Relaxed point defects in Y3As2Te (P-3m1)

Each is one defect in a periodic cell, named by the atoms that it adds and removes. Nearby atoms may have rearranged, and its site needn't be the most stable one. Unless it was free, the lattice is the bulk crystal's, which may come from another functional.

One interstitial S atom (As24STe12Y36), relaxed in r2SCAN+rVV10 with the lattice free:
73
Lattice="0 0 10.3975 12.5556 7.249 0 -12.5556 7.249 0" pbc="T T T"
Y -8.391 7.249 0.015
Y 0.002 7.211 0.015
Y 8.394 7.249 0.015
Y -2.104 3.619 0.057
Y 2.107 3.619 0.057
Y 0.002 14.47 0.057
As -6.262 8.437 1.645
As 6.265 8.437 1.645
As -2.092 8.46 1.645
As 2.095 8.46 1.645
As -4.197 12.06 1.645
As 4.2 12.06 1.645
As -4.222 4.842 1.652
As 0.002 4.816 1.744
As 4.225 4.842 1.652
As -10.465 8.446 1.744
As 10.468 8.446 1.744
As 0.002 12.024 1.652
Y -6.301 6.042 3.178
Y 6.304 6.042 3.178
Y -2.125 6.072 3.152
Y 2.128 6.072 3.152
Y 0.002 9.624 3.178
Y -8.314 9.66 3.152
Y -4.184 9.652 3.165
Y 4.187 9.652 3.165
Y 8.317 9.66 3.152
Y -2.112 13.225 3.152
Y 2.115 13.225 3.152
Y 0.002 2.403 3.412
Te -2.435 3.81 5.088
Te 2.438 3.81 5.088
Te 0.002 14.088 5.088
Te -8.39 7.248 5.209
Te 0.002 7.211 5.209
Te 8.393 7.248 5.209
Te -4.225 7.272 5.201
Te 4.228 7.272 5.201
Te -2.101 10.806 5.201
Te 2.104 10.806 5.201
Te -6.224 10.879 5.201
Te 6.227 10.879 5.201
S 0.002 2.403 6.115
Y -2.041 1.224 7.219
Y 2.044 1.224 7.219
Y 0.002 4.762 7.219
Y -2.099 8.425 7.221
Y 2.102 8.425 7.221
Y -6.289 8.461 7.221
Y 6.292 8.461 7.221
Y -4.163 12.071 7.221
Y 4.166 12.071 7.221
Y -4.238 4.851 7.253
Y 4.241 4.851 7.253
Y 0.002 12.006 7.253
As -4.173 2.414 8.739
As 4.176 2.414 8.739
As -2.095 6.013 8.739
As 2.098 6.013 8.739
As -6.317 6.051 8.744
As 6.32 6.051 8.744
As 0.002 9.606 8.744
As -4.184 9.652 8.721
As 4.187 9.652 8.721
As -2.076 13.281 8.739
As 2.079 13.281 8.739
As 0.002 2.403 9.052
Y -4.187 7.245 10.387
Y 4.191 7.245 10.387
Y -6.267 10.86 10.387
Y -2.096 10.853 10.387
Y 2.1 10.853 10.387
Y 6.27 10.86 10.387
